Relaxed crystal structures

TlCu3O4 (Fm-3m), relaxed in r2SCAN+U:
{"group": "Fm-3m", "cell": {"a": 9.302}, "sites": [["Tl", "4a", 0, 0, 0], ["Tl", "4b", 0.5, 0.5, 0.5], ["Cu", "24d", 0, 0.25, 0.25], ["O", "32f", 0.1442, 0.1442, 0.1442]]}

Cu2Th2O7 (Fd-3m), relaxed in r2SCAN+U:
{"group": "Fd-3m", "origin": 2, "cell": {"a": 10.392}, "sites": [["Th", "16d", 0.5, 0.5, 0.5], ["Cu", "16c", 0, 0, 0], ["O", "48f", 0.3419, 0.125, 0.125], ["O", "8b", 0.375, 0.375, 0.375]]}

CuOsO3 (I4122), relaxed in r2SCAN+U:
{"group": "I4_122", "cell": {"a": 7.156, "c": 10.039}, "sites": [["Cu", "8f", 0.5574, 0.25, 0.125], ["Os", "8f", 0.0023, 0.25, 0.125], ["O", "8c", 0, 0, 0.211], ["O", "8d", 0.1769, 0.1769, 0], ["O", "8e", 0.205, 0.795, 0]]}

CuOsO3 (I4122), no spin, relaxed in r2SCAN+U:
{"group": "I4_122", "cell": {"a": 7.137, "c": 9.929}, "sites": [["Cu", "8f", 0.5521, 0.25, 0.125], ["Os", "8f", 0.0004, 0.25, 0.125], ["O", "8c", 0, 0, 0.2149], ["O", "8d", 0.1735, 0.1735, 0], ["O", "8e", 0.2079, 0.7921, 0]]}
